Relaxed point defects in Sr6SnO8 (Fm-3m)

Each is one defect in a periodic cell, named by the atoms that it adds and removes. Nearby atoms may have rearranged, and its site needn't be the most stable one. Unless it was free, the lattice is the bulk crystal's, which may come from another functional.

Ni in place of one Sn atom (NiO32Sn3Sr24, charge -2, atomic moments summing to 1.9 μB), loosely relaxed in r2SCAN:
60
Lattice="0 10.1348 0 -10.1348 0 0 0 0 10.1348" pbc="T T T"
Ni -0.059 0.009 -0.001
O -2.941 5.062 0.002
O -5.068 7.192 -0.001
O -0.008 7.847 0
O -2.253 10.132 0.001
O -5.069 5.065 2.148
O -0.007 10.132 2.248
Sr -7.653 0 2.472
Sr -2.49 0.012 2.487
O -7.598 2.539 2.535
Sr -5.068 2.512 2.511
O -2.539 2.549 2.53
Sr 0 2.48 2.481
Sr -7.625 5.069 2.506
Sr -2.521 5.082 2.517
Sr -10.13 7.647 2.478
O -7.592 7.598 2.537
Sr -5.062 7.617 2.511
O -2.536 7.608 2.527
O -0.005 5.064 2.938
O -5.068 10.133 2.939
O -7.193 0.001 5.064
Sn -5.066 0.001 5.064
O -5.07 2.15 5.065
Sr -7.624 2.514 5.062
Sr -2.518 2.511 5.055
O -0.004 2.939 5.065
O -7.99 5.069 5.063
O -2.153 5.064 5.067
Sn -0.003 5.067 5.066
O -0.005 7.194 5.066
Sr -7.627 7.624 5.063
Sr -2.519 7.615 5.052
O -5.07 7.985 5.066
O -2.937 10.132 5.067
O -5.066 -0.001 7.189
O -0.003 5.066 7.193
O -7.601 2.541 7.588
Sr -5.074 2.513 7.621
O -2.543 2.54 7.586
Sr -7.623 5.069 7.62
Sr -2.516 5.072 7.623
O -7.598 7.597 7.589
Sr -5.068 7.62 7.623
O -2.541 7.599 7.581
Sr -7.65 0.002 7.659
Sr -2.488 0.001 7.65
Sr -0.003 2.483 7.652
Sr -0.002 7.65 7.655
O -0.005 0 7.882
O -5.068 5.067 7.98
O -7.783 0 10.133
O -0.006 2.245 10.133
Sr -7.649 2.477 10.128
Sr -2.489 2.484 10.125
O -5.065 2.943 10.133
O -7.193 5.066 10.131
Sn -5.069 5.069 10.132
Sr -2.489 7.641 10.119
Sr -7.654 7.655 10.131

Ni in place of one Sn atom (NiO32Sn3Sr24), loosely relaxed in r2SCAN:
60
Lattice="0 10.1348 0 -10.1348 0 0 0 0 10.1348" pbc="T T T"
Sr -2.505 2.501 0
Sr -7.641 7.635 0.001
O -0.004 0.001 1.993
O -5.071 5.068 2.128
Sr -2.506 0.001 2.497
O -7.604 2.524 2.522
Sr -5.063 2.532 2.528
O -2.526 2.528 2.528
Sr 0.001 2.502 2.498
Sr -7.607 5.065 2.529
Sr -2.537 5.066 2.53
Sr -10.128 7.633 2.497
O -7.601 7.601 2.528
Sr -5.064 7.604 2.53
O -2.524 7.606 2.521
Sr -7.638 10.127 2.497
O -5.071 0.001 2.915
O -0.004 5.066 2.914
O -7.215 0.001 5.064
Sn -5.067 0 5.063
O -2.92 0.002 5.063
O -5.07 2.131 5.063
Sr -7.604 2.533 5.062
Sr -2.535 2.533 5.066
O -0.002 2.916 5.063
O -8.007 5.068 5.065
O -2.134 5.068 5.065
Sn -0.003 5.064 5.062
O -0.004 7.212 5.065
Sr -7.607 7.603 5.063
Sr -2.537 7.604 5.062
O -5.072 8.004 5.065
O -5.07 0.001 7.212
O -0.002 5.067 7.211
Sr -7.636 0.001 7.633
O -7.607 2.529 7.598
Sr -5.069 2.533 7.599
O -2.53 2.523 7.605
Sr -0.001 2.501 7.631
Sr -7.606 5.065 7.601
Sr -2.534 5.062 7.601
O -7.602 7.605 7.603
Sr -5.06 7.606 7.602
O -2.527 7.598 7.597
Sr 0 7.635 7.634
Sr -2.504 10.126 7.631
O -5.07 5.069 7.999
O -0.002 0.002 8.134
O -8.136 0.001 10.132
O -1.996 0.001 10.132
Ni -0.002 0.008 10.134
O -0.003 2.004 10.132
Sr -7.635 2.5 10.127
O -5.07 2.917 10.131
O -7.214 5.067 10.132
Sn -5.066 5.064 10.131
O -2.919 5.066 10.133
O -5.072 7.212 10.133
Sr -2.506 7.634 10.124
O -0.005 8.144 10.133

Ni in place of one Sn atom (NiO32Sn3Sr24, charge +2), loosely relaxed in r2SCAN:
60
Lattice="0 10.1348 0 -10.1348 0 0 0 0 10.1348" pbc="T T T"
O -8.543 0.547 0.001
O -9.592 1.595 0.001
Sr -2.616 2.528 0
Sr -7.384 2.757 0
O -4.992 2.941 0
O -7.197 5.148 0
Sn -5.013 5.126 -0.001
O -2.887 5.057 0.001
O -5.081 7.251 0.001
Sr -7.61 7.523 0
O -0.034 8.084 0
Ni -0.196 9.943 0
O -2.055 10.104 0
O -0.104 10.034 1.965
O -5.067 5.071 2.102
O -2.481 2.508 2.497
O -7.582 2.551 2.516
Sr -5.077 7.613 2.549
O -2.552 7.585 2.53
Sr -0.031 7.582 2.527
O -7.627 7.652 2.498
Sr -2.555 10.106 2.527
Sr -7.659 0.026 2.594
Sr -10.107 2.481 2.595
Sr -5.039 2.548 2.585
Sr -7.591 5.093 2.584
Sr -2.526 5.058 2.55
O -5.133 0.016 2.921
O -10.121 5.005 2.921
O -7.26 0.037 5.067
Sn -5.081 0.002 5.068
O -5.055 2.136 5.067
Sr -2.524 2.51 5.068
Sr -7.553 2.588 5.068
O -10.104 2.876 5.067
O -2.117 5.028 5.068
O -8.005 5.087 5.066
Sn -0.005 5.055 5.068
O -0.013 7.184 5.068
Sr -7.628 7.618 5.069
Sr -2.558 7.577 5.067
O -5.109 8.023 5.068
O -2.953 10.122 5.068
O -5.133 0.016 7.215
O -10.121 5.005 7.215
Sr -7.658 0.025 7.541
Sr -10.108 2.48 7.54
Sr -5.041 2.548 7.549
Sr -7.59 5.092 7.549
O -2.482 2.51 7.638
O -7.583 2.551 7.62
Sr -2.525 5.061 7.587
Sr -5.077 7.612 7.588
O -2.552 7.588 7.603
Sr -0.031 7.583 7.608
O -7.628 7.651 7.638
Sr -2.553 10.109 7.608
O -5.067 5.071 8.032
O -0.102 10.035 8.167
Sr -2.549 7.589 10.134

Ni in place of one Sn atom (NiO32Sn3Sr24, charge +4), loosely relaxed in r2SCAN:
60
Lattice="0 10.1348 0 -10.1348 0 0 0 0 10.1348" pbc="T T T"
Sr -7.391 2.75 0
Sn -5.024 5.113 0.006
O -2.9 5.058 0.003
O -5.081 7.238 0.004
Sr -2.565 7.573 0.004
O -0.046 8.087 0.002
O -2.046 10.092 0.002
O -0.119 10.021 1.899
O -5.062 5.077 2.109
O -7.586 2.547 2.517
O -2.476 2.508 2.502
Sr -2.529 5.053 2.548
Sr -5.081 7.612 2.548
O -2.547 7.589 2.536
Sr -0.023 7.571 2.531
O -7.627 7.657 2.501
Sr -2.569 10.112 2.534
Sr -7.651 0.029 2.59
Sr -10.103 2.491 2.592
Sr -5.041 2.553 2.578
Sr -7.587 5.091 2.577
O -5.129 0.017 2.923
O -10.123 5.012 2.922
O -7.243 0.04 5.068
Sn -5.087 0.015 5.065
O -5.044 2.128 5.067
Sr -2.516 2.512 5.066
Sr -7.55 2.59 5.067
O -10.1 2.894 5.068
O -2.099 5.04 5.069
Sn -10.125 5.05 5.064
O -8.011 5.096 5.066
O -0.012 7.181 5.068
Sr -7.624 7.626 5.067
Sr -2.554 7.586 5.067
O -5.098 8.041 5.071
O -2.958 10.125 5.068
O -5.128 0.015 7.211
O -10.124 5.011 7.21
Sr -7.649 0.027 7.543
Sr -10.106 2.489 7.541
O -7.586 2.548 7.616
O -2.478 2.51 7.633
Sr -5.045 2.551 7.556
Sr -7.586 5.089 7.556
Sr -2.525 5.055 7.592
Sr -5.084 7.616 7.594
O -2.544 7.595 7.602
Sr -0.018 7.57 7.604
O -7.627 7.657 7.633
Sr -2.57 10.12 7.602
O -5.059 5.08 8.032
O -0.122 10.018 8.232
O -8.56 0.533 10.131
O -9.601 1.569 10.131
Sr -2.614 2.534 10.133
O -4.995 2.956 10.133
O -7.181 5.146 10.133
Sr -7.605 7.527 10.133
Ni -0.218 9.914 10.13

Ni in place of one Sn atom (NiO32Sn3Sr24, charge -4, atomic moments summing to 1.4 μB), relaxed in r2SCAN:
60
Lattice="0 10.1348 0 -10.1348 0 0 0 0 10.1348" pbc="T T T"
O -10.097 2.872 -0.001
O -2.95 5.068 -0.001
O -0.032 -0.001 2.058
O -5.064 5.066 2.145
Sr -7.643 0.001 2.431
Sr -0.005 2.515 2.415
Sr 0 7.622 2.411
O -7.6 2.54 2.534
Sr -5.076 2.512 2.506
O -2.549 2.537 2.539
Sr -7.644 5.067 2.485
Sr -2.504 5.065 2.51
O -7.598 7.596 2.538
Sr -5.069 7.621 2.505
O -2.541 7.593 2.537
Sr -2.501 10.131 2.469
O -5.067 10.133 2.924
O -0.006 5.067 2.951
O -7.219 0 5.065
O -2.922 0.002 5.066
O -5.064 2.149 5.066
Sr -7.628 2.511 5.056
Sr -2.497 2.517 5.061
O -10.132 2.926 5.065
Sn -10.133 5.067 5.063
O -7.985 5.067 5.064
O -2.152 5.07 5.065
O -0.002 7.208 5.066
Sr -7.634 7.625 5.061
Sr -2.502 7.624 5.062
O -5.066 7.983 5.064
Sn -5.075 10.133 5.063
O -5.067 0.003 7.203
O -0.003 5.068 7.177
O -7.601 2.534 7.583
Sr -5.073 2.515 7.627
O -2.544 2.539 7.584
Sr -7.642 5.064 7.643
Sr -2.503 5.063 7.622
O -7.595 7.595 7.585
Sr -5.068 7.625 7.627
O -2.543 7.589 7.588
Sr -0.003 2.514 7.721
Sr -10.133 7.62 7.718
Sr -7.645 10.132 7.702
Sr -2.502 10.131 7.663
O -5.063 5.07 7.984
O -0.031 0.001 8.07
O -7.441 0 10.132
O -2.483 0 10.133
Ni -0.407 0.002 10.133
Sr -7.646 2.488 10.126
Sr -2.435 2.523 10.129
O -5.042 2.948 10.132
O -7.149 5.068 10.131
Sn -5.054 5.067 10.132
O -5.045 7.186 10.133
O -10.098 7.252 10.132
Sr -7.648 7.645 10.129
Sr -2.436 7.613 10.13

Ni in place of one Sn atom (NiO32Sn3Sr24, charge -3, atomic moments summing to 1 μB), loosely relaxed in r2SCAN:
60
Lattice="0 10.1348 0 -10.1348 0 0 0 0 10.1348" pbc="T T T"
O -7.393 0.003 0.001
O -5.067 2.963 -0.001
O -7.211 5.072 0
O -5.068 7.17 -0.001
O -0.033 8.048 0.003
O -2.49 10.134 -0.001
O -5.066 5.066 2.147
Sr -2.434 0.003 2.527
Sr -0.005 2.403 2.517
O -7.604 2.542 2.536
Sr -5.077 2.495 2.509
O -2.548 2.548 2.538
Sr -7.629 5.065 2.516
Sr -2.503 5.072 2.516
O -7.603 7.588 2.533
Sr -5.076 7.636 2.51
O -2.549 7.593 2.538
Sr -0.005 7.728 2.521
Sr -7.642 10.133 2.493
O -0.002 5.065 2.925
O -10.094 10.134 2.91
O -5.041 10.133 2.957
O -7.133 0.001 5.069
Sn -5.054 -0.001 5.066
O -2.966 0 5.067
O -5.066 2.172 5.066
Sr -7.657 2.473 5.065
Sr -2.497 2.499 5.066
O -0.008 2.984 5.066
O -7.981 5.069 5.068
O -2.165 5.068 5.066
Sn -0.001 5.066 5.066
O -0.007 7.149 5.069
Sr -2.495 7.638 5.064
Sr -7.656 7.664 5.061
O -5.064 7.961 5.067
O -10.097 0.004 7.233
O -5.043 0.003 7.174
O -0.002 5.073 7.208
Sr -0.006 2.412 7.616
O -7.603 2.533 7.594
Sr -5.078 2.501 7.623
O -2.549 2.538 7.593
Sr -7.63 5.052 7.62
Sr -2.504 5.058 7.615
O -7.603 7.581 7.593
Sr -5.075 7.643 7.625
O -2.548 7.583 7.593
Sr -0.004 7.734 7.616
Sr -7.644 10.126 7.647
Sr -2.438 10.128 7.607
O -5.066 5.071 7.985
O -0.032 2.078 10.131
Sr -7.639 2.428 10.132
Sr -2.506 2.467 10.132
Sn -5.076 5.066 10.133
O -2.932 5.068 10.133
Sr -7.638 7.715 10.13
Sr -2.509 7.667 10.133
Ni -0.42 10.122 10.131

Ni in place of one Sn atom (NiO32Sn3Sr24, charge -1, atomic moments summing to 1 μB), loosely relaxed in r2SCAN:
60
Lattice="0 10.1348 0 -10.1348 0 0 0 0 10.1348" pbc="T T T"
O -5.076 5.068 2.128
Sr -10.131 2.454 2.536
O -7.594 2.532 2.516
Sr -5.063 2.514 2.525
O -2.535 2.536 2.521
Sr -7.631 5.062 2.525
Sr -2.522 5.067 2.523
O -7.588 7.593 2.52
Sr -5.055 7.621 2.526
O -2.529 7.596 2.519
Sr -10.126 7.684 2.536
Sr -7.693 10.13 2.537
Sr -2.464 10.133 2.536
O -0.01 0.001 2.582
O -5.078 0 2.925
O -0.009 5.068 2.924
Sn -5.068 -0.001 5.067
O -5.072 2.148 5.067
Sr -7.622 2.516 5.055
Sr -2.523 2.516 5.062
O -0.005 2.954 5.074
O -7.99 5.065 5.069
O -2.153 5.065 5.066
Sn -0.004 5.066 5.066
O -0.006 7.178 5.071
Sr -7.624 7.615 5.061
Sr -2.524 7.615 5.059
O -5.074 7.985 5.068
O -7.181 10.133 5.072
O -2.957 10.133 5.072
O -0.001 5.063 7.215
O -5.069 10.13 7.215
Sr -7.668 0.005 7.601
Sr -2.472 0.004 7.6
O -7.599 2.543 7.596
Sr -5.068 2.515 7.605
O -2.536 2.541 7.604
Sr -0.001 2.464 7.601
Sr -7.616 5.074 7.607
Sr -2.522 5.073 7.604
O -7.599 7.604 7.601
Sr -5.069 7.608 7.604
O -2.539 7.604 7.602
Sr -0.002 7.661 7.601
O -0.002 10.131 7.726
O -5.069 5.062 8
O -0.005 1.989 10.126
Sr -7.653 2.486 10.125
Sr -2.494 2.485 10.131
O -5.073 2.919 10.131
O -7.218 5.066 10.133
Sn -5.069 5.067 10.132
O -2.922 5.065 10.13
O -5.073 7.215 10.133
Sr -7.653 7.645 10.129
Sr -2.494 7.645 10.13
O -0.006 8.142 10.125
O -8.137 10.134 10.125
O -1.996 10.133 10.125
Ni 0.001 10.133 10.061

Ni in place of one Sn atom (NiO32Sn3Sr24, charge +1, atomic moments summing to 2.7 μB), relaxed in r2SCAN:
60
Lattice="0 10.1348 0 -10.1348 0 0 0 0 10.1348" pbc="T T T"
O -0.005 0 1.84
O -5.069 5.067 2.129
Sr -7.577 0.001 2.539
O -7.618 2.523 2.526
Sr -5.071 2.534 2.522
O -2.523 2.521 2.528
Sr -0.003 2.545 2.505
Sr -7.592 5.067 2.542
Sr -2.545 5.065 2.543
O -7.616 7.613 2.525
Sr -5.068 7.6 2.522
O -2.522 7.61 2.525
Sr -0.002 7.59 2.506
Sr -2.561 10.132 2.54
O -5.069 -0.001 2.926
O -0.001 5.068 2.912
O -7.218 0 5.064
Sn -5.068 0 5.065
O -2.918 -0.001 5.064
O -5.067 2.122 5.064
Sr -7.6 2.544 5.063
Sr -2.534 2.543 5.066
O 0 2.918 5.063
O -8.011 5.068 5.063
O -2.127 5.066 5.064
Sn -0.001 5.067 5.066
O -0.002 7.216 5.064
Sr -7.602 7.591 5.064
Sr -2.536 7.589 5.062
O -5.069 8.012 5.064
O -5.069 0 7.204
O 0 5.067 7.219
Sr -7.576 0 7.589
O -7.618 2.523 7.601
Sr -5.07 2.535 7.605
O -2.523 2.52 7.604
Sr -0.004 2.545 7.621
Sr -7.591 5.068 7.584
Sr -2.544 5.065 7.586
O -7.618 7.613 7.602
Sr -5.07 7.6 7.606
O -2.523 7.609 7.6
Sr -0.003 7.589 7.622
Sr -2.56 10.133 7.587
O -5.068 5.067 8
O -10.133 0 8.287
Ni -10.133 -0.001 10.131
O -7.701 0 10.132
O -2.441 -0.001 10.131
O -10.131 1.951 10.131
Sr -7.602 2.548 10.131
Sr -2.532 2.55 10.133
O -5.068 2.936 10.131
O -7.216 5.068 10.131
Sn -5.068 5.067 10.132
O -2.92 5.067 10.132
O -5.069 7.198 10.132
Sr -7.604 7.586 10.131
Sr -2.533 7.584 10.13
O -0.005 8.183 10.131

Ni in place of one Sn atom (NiO32Sn3Sr24, charge +3, atomic moments summing to 0.9 μB), loosely relaxed in r2SCAN:
60
Lattice="0 10.1348 0 -10.1348 0 0 0 0 10.1348" pbc="T T T"
Sr -2.62 2.54 0.005
Sr -7.39 2.75 0.004
O -2.897 5.05 0
Sn -5.025 5.113 0.001
O -5.088 7.241 0.001
Sr -7.597 7.517 0.005
Sr -2.578 7.558 0.003
O -0.054 8.075 0.002
Ni -0.236 9.902 -0.001
O -2.063 10.084 0.002
O -0.108 10.029 1.896
O -5.067 5.07 2.104
O -2.471 2.508 2.499
O -7.584 2.552 2.517
Sr -0.023 7.548 2.537
O -2.537 7.6 2.53
O -7.629 7.666 2.5
Sr -2.589 10.114 2.537
Sr -7.619 0.038 2.596
Sr -10.099 2.52 2.596
Sr -5.037 2.556 2.582
Sr -7.583 5.098 2.581
Sr -2.539 5.064 2.555
Sr -5.073 7.598 2.554
O -5.12 0.014 2.916
O -10.124 5.018 2.916
O -7.251 0.034 5.068
Sn -5.08 0.01 5.066
O -5.051 2.132 5.066
Sr -2.526 2.519 5.069
Sr -7.55 2.588 5.068
O -10.104 2.886 5.067
O -2.103 5.035 5.069
Sn -10.129 5.057 5.065
O -8.007 5.088 5.065
O -0.009 7.192 5.069
Sr -7.617 7.612 5.07
Sr -2.559 7.576 5.067
O -5.101 8.036 5.069
O -2.945 10.127 5.069
O -5.119 0.014 7.22
O -10.122 5.018 7.218
Sr -7.615 0.036 7.534
Sr -10.102 2.521 7.534
Sr -5.04 2.56 7.547
Sr -7.577 5.098 7.547
O -2.472 2.511 7.642
O -7.586 2.551 7.621
Sr -2.537 5.066 7.583
Sr -0.021 7.544 7.597
Sr -5.076 7.599 7.583
O -2.535 7.606 7.608
O -7.629 7.666 7.642
Sr -2.592 10.121 7.596
O -5.064 5.073 8.03
O -0.114 10.023 8.241
O -8.565 0.527 10.129
O -9.61 1.572 10.13
O -4.997 2.94 10.131
O -7.198 5.142 10.131

F in place of one O atom (FO31Sn4Sr24, charge -1), loosely relaxed in r2SCAN:
60
Lattice="0 10.1348 0 -10.1348 0 0 0 0 10.1348" pbc="T T T"
O -2.113 0.006 0.008
Sn -0.01 0.015 0.011
O -0.042 2.43 0.009
Sr -7.619 2.561 0.008
Sr -2.526 2.561 0.01
O -5.088 2.964 0.01
O -7.219 5.076 0.01
Sn -5.084 5.077 0.012
O -2.969 5.072 0.009
O -5.085 7.188 0.01
Sr -7.621 7.597 0.005
Sr -2.519 7.583 0.01
O -0.036 7.714 0.008
F -6.854 10.127 0
O -5.096 5.077 2.161
O -0.038 0.012 2.434
O -7.616 2.531 2.528
Sr -5.084 2.531 2.531
O -2.567 2.549 2.545
Sr -0.027 2.535 2.533
Sr -7.637 5.078 2.541
Sr -2.543 5.081 2.535
O -7.617 7.622 2.528
Sr -5.084 7.625 2.528
O -2.567 7.614 2.545
Sr -0.026 7.617 2.532
Sr -7.621 0.009 2.558
Sr -2.522 0.015 2.563
O -5.087 0.011 2.964
O -0.021 5.076 2.965
O -7.219 0.011 5.075
Sn -5.084 0.013 5.076
O -2.968 0.01 5.074
O -5.096 2.161 5.076
Sr -7.639 2.539 5.076
Sr -2.543 2.536 5.077
O -0.021 2.966 5.076
O -7.997 5.076 5.077
O -2.185 5.077 5.076
Sn -0.029 5.077 5.076
O -0.021 7.189 5.076
Sr -7.637 7.613 5.073
Sr -2.545 7.616 5.077
O -5.095 8.001 5.076
O -5.086 0.011 7.189
O -0.021 5.076 7.189
Sr -7.618 0.004 7.597
Sr -2.521 0.016 7.585
O -7.618 2.526 7.622
Sr -5.085 2.53 7.622
Sr -0.027 2.533 7.617
O -2.567 2.551 7.609
Sr -7.637 5.073 7.612
Sr -2.544 5.083 7.616
O -7.618 7.618 7.618
Sr -5.087 7.624 7.624
O -2.57 7.615 7.61
Sr -0.029 7.618 7.619
O -0.039 0.008 7.721
O -5.096 5.076 7.998

F in place of one O atom (FO31Sn4Sr24, atomic moments summing to 0.7 μB), relaxed in r2SCAN:
60
Lattice="0 10.1348 0 -10.1348 0 0 0 0 10.1348" pbc="T T T"
F -7.122 0.009 0.01
O -2.212 0.012 0.011
Sn -0.139 0.014 0.012
O -0.014 2.231 0.01
Sr -7.597 2.574 0.007
Sr -2.556 2.567 0.005
O -5.082 2.959 0.01
O -7.219 5.078 0.01
Sn -5.077 5.078 0.011
O -2.951 5.079 0.01
O -5.081 7.198 0.009
Sr -7.599 7.579 0.006
Sr -2.554 7.589 0.005
O -0.009 7.932 0.009
O -0.01 0.012 2.227
O -5.085 5.078 2.151
O -7.613 2.527 2.527
Sr -5.078 2.54 2.539
O -2.549 2.536 2.537
Sr -0.017 2.547 2.544
Sr -7.618 5.074 2.549
Sr -2.544 5.072 2.545
O -7.613 7.621 2.527
Sr -5.077 7.615 2.539
O -2.547 7.609 2.536
Sr -0.016 7.608 2.543
Sr -7.597 0.007 2.574
Sr -2.556 0.005 2.566
O -5.082 0.011 2.957
O -0.011 5.078 2.952
O -7.22 0.01 5.077
Sn -5.077 0.011 5.077
O -2.951 0.012 5.077
O -5.086 2.15 5.077
Sr -7.618 2.55 5.074
Sr -2.544 2.547 5.073
O -0.011 2.953 5.077
O -8.002 5.077 5.077
O -2.158 5.079 5.077
Sn -0.017 5.078 5.077
O -0.011 7.205 5.077
Sr -7.617 7.603 5.074
Sr -2.545 7.609 5.073
O -5.085 8.009 5.076
O -5.081 0.011 7.198
O -0.011 5.078 7.205
Sr -7.596 0.007 7.58
Sr -2.556 0.004 7.589
O -7.614 2.527 7.622
Sr -5.078 2.542 7.613
O -2.549 2.536 7.608
Sr -0.017 2.545 7.607
Sr -7.618 5.074 7.603
Sr -2.545 5.072 7.608
O -7.612 7.621 7.62
Sr -5.076 7.613 7.613
O -2.547 7.607 7.609
Sr -0.015 7.61 7.609
O -0.012 0.01 7.934
O -5.086 5.078 8.006

F in place of one O atom (FO63Sn8Sr48, charge +1), relaxed in r2SCAN:
120
Lattice="-10.1348 0 10.1348 0 10.1348 10.1348 -10.1348 10.1348 0" pbc="T T T"
O -5.066 5.069 2.132
O -10.097 10.133 2.063
Sr -5.069 2.537 2.536
O -2.521 2.524 2.524
Sr -7.594 5.061 2.543
Sr -2.533 5.07 2.538
Sr -10.13 7.589 2.546
O -7.603 7.618 2.516
Sr -7.577 10.134 2.594
O -5.066 2.132 5.069
Sr -7.594 2.543 5.061
Sr -2.533 2.538 5.07
Sn -10.134 5.068 5.067
O -7.997 5.068 5.067
O -2.131 5.067 5.067
Sn 0.001 5.067 5.067
O -10.13 7.206 5.062
Sr -12.668 7.596 5.071
Sr -7.594 7.592 5.074
Sr -2.533 7.596 5.064
O -5.067 8.002 5.066
Sn -15.199 10.135 5.069
O -13.063 10.135 5.068
O -7.209 10.135 5.058
O -10.129 13.064 5.062
O -10.129 5.062 7.205
O -15.209 10.135 7.206
O -5.067 10.135 7.198
O -10.129 15.207 7.205
Sr -10.13 2.546 7.588
O -7.602 2.516 7.618
Sr -12.668 5.071 7.596
Sr -7.594 5.074 7.592
Sr -2.533 5.065 7.596
Sr -15.194 7.6 7.6
O -12.668 7.599 7.599
Sr -10.134 7.603 7.603
O -7.596 7.598 7.598
Sr -5.069 7.598 7.598
O -2.522 7.61 7.61
Sr -12.663 10.135 7.604
Sr -7.603 10.135 7.602
Sr -2.568 10.135 7.571
Sr -15.193 12.671 7.599
O -12.668 12.672 7.598
Sr -10.134 12.667 7.602
O -7.596 12.672 7.598
O -5.067 5.066 8.002
O -10.132 10.135 7.998
O -10.097 2.063 10.133
Sr -7.578 2.594 10.134
Sn -15.2 5.069 10.135
O -13.063 5.069 10.135
O -7.209 5.058 10.135
O -15.21 7.206 10.135
O -5.067 7.198 10.135
Sr -12.663 7.605 10.135
Sr -7.603 7.602 10.135
Sr -2.568 7.572 10.135
O -10.132 7.998 10.135
F -17.795 10.134 10.135
O -12.27 10.135 10.135
Sn -10.134 10.135 10.135
O -7.997 10.135 10.135
O -2.257 10.137 10.136
Sn -0.205 10.135 10.134
O -10.131 12.272 10.135
Sr -12.662 12.666 10.135
Sr -7.602 12.667 10.135
Sr -2.567 12.7 10.134
O -15.207 13.066 10.135
O -5.066 13.072 10.135
Sn -15.199 15.201 10.135
O -13.063 15.202 10.135
O -7.209 15.21 10.135
Sr -7.581 17.673 10.135
O -10.102 18.205 10.135
O -10.131 10.135 12.271
O -15.201 15.201 12.267
Sr -15.193 7.599 12.671
O -12.668 7.599 12.671
Sr -10.134 7.602 12.667
O -7.596 7.597 12.672
Sr -12.662 10.135 12.666
Sr -7.602 10.135 12.667
Sr -2.567 10.134 12.698
Sr -20.264 12.68 12.68
O -17.737 12.65 12.65
Sr -15.193 12.671 12.671
O -12.667 12.671 12.671
Sr -10.134 12.667 12.667
O -7.596 12.672 12.672
Sr -17.729 15.208 12.677
Sr -12.668 15.199 12.673
Sr -15.204 17.733 12.672
O -12.657 17.745 12.66
O -10.129 5.062 13.064
O -15.207 10.135 13.066
O -5.066 10.135 13.071
O -10.129 15.207 13.064
O -10.13 7.206 15.207
Sn -15.199 10.135 15.201
O -13.063 10.135 15.202
O -7.209 10.135 15.211
O -15.201 12.268 15.201
Sr -17.729 12.677 15.208
Sr -12.668 12.674 15.199
O -10.129 13.064 15.207
O -18.132 15.202 15.202
O -12.266 15.202 15.202
Sr -17.729 17.727 15.196
O -15.202 18.138 15.204
Sr -7.58 10.135 17.674
Sr -15.204 12.672 17.733
O -12.657 12.66 17.745
Sr -17.729 15.196 17.727
Sr -20.266 17.724 17.723
O -17.739 17.754 17.754
O -15.202 15.204 18.137
O -10.102 10.135 18.205
